Relaxed point defects in Lu5Ag2Sb (I4/mcm)

Each is one defect in a periodic cell, named by the atoms that it adds and removes. Nearby atoms may have rearranged, and its site needn't be the most stable one. Unless it was free, the lattice is the bulk crystal's, which may come from another functional.

One Sb vacancy (Ag16Lu40Sb7), relaxed in r2SCAN+rVV10:
63
Lattice="-7.828 -7.828 0 7.828 -7.828 0 0 0 12.7001" pbc="T T T"
Lu -3.914 -3.914 0.007
Lu 3.914 -3.914 0.007
Ag 1.052 -12.82 0.061
Ag -4.992 -8.881 0.061
Ag 4.992 -6.776 0.061
Ag -1.052 -2.836 0.061
Lu 0 0 0.077
Lu -1.225 -12.908 1.89
Lu 1.206 -10.509 1.868
Lu 5.08 -9.053 1.89
Lu -2.681 -9.034 1.868
Lu -5.08 -6.603 1.89
Lu 2.681 -6.622 1.868
Lu -1.206 -5.147 1.868
Lu 1.225 -2.748 1.89
Sb 0 -7.828 3.175
Sb -3.914 -3.914 3.175
Sb 3.914 -3.914 3.175
Lu 1.225 -12.908 4.46
Lu -1.206 -10.509 4.482
Lu -5.08 -9.053 4.46
Lu 2.681 -9.034 4.482
Lu -2.681 -6.622 4.482
Lu 5.08 -6.603 4.46
Lu 1.206 -5.147 4.482
Lu -1.225 -2.748 4.46
Ag -1.052 -12.82 6.289
Ag 4.992 -8.881 6.289
Ag -4.992 -6.776 6.289
Lu -3.914 -3.914 6.343
Lu 3.914 -3.914 6.343
Ag 1.052 -2.836 6.289
Lu 0 0 6.273
Ag 1.06 -10.681 6.37
Ag -2.853 -8.888 6.37
Lu 0 -7.828 6.385
Ag 2.853 -6.768 6.37
Ag -1.06 -4.975 6.37
Lu 1.204 -12.975 8.207
Lu -1.212 -10.558 8.227
Lu -5.147 -9.032 8.207
Lu 2.73 -9.04 8.227
Lu -2.73 -6.616 8.227
Lu 5.147 -6.624 8.207
Lu 1.212 -5.098 8.227
Lu -1.204 -2.681 8.207
Sb 0 -7.828 9.525
Sb -3.914 -3.914 9.525
Sb 3.914 -3.914 9.525
Sb 0 0 9.525
Lu -1.204 -12.975 10.843
Lu 1.212 -10.558 10.823
Lu -2.73 -9.04 10.823
Lu 5.147 -9.032 10.843
Lu -5.147 -6.624 10.843
Lu 2.73 -6.616 10.823
Lu -1.212 -5.098 10.823
Lu 1.204 -2.681 10.843
Ag -1.06 -10.681 12.68
Ag 2.853 -8.888 12.68
Lu 0 -7.828 12.665
Ag -2.853 -6.768 12.68
Ag 1.06 -4.975 12.68
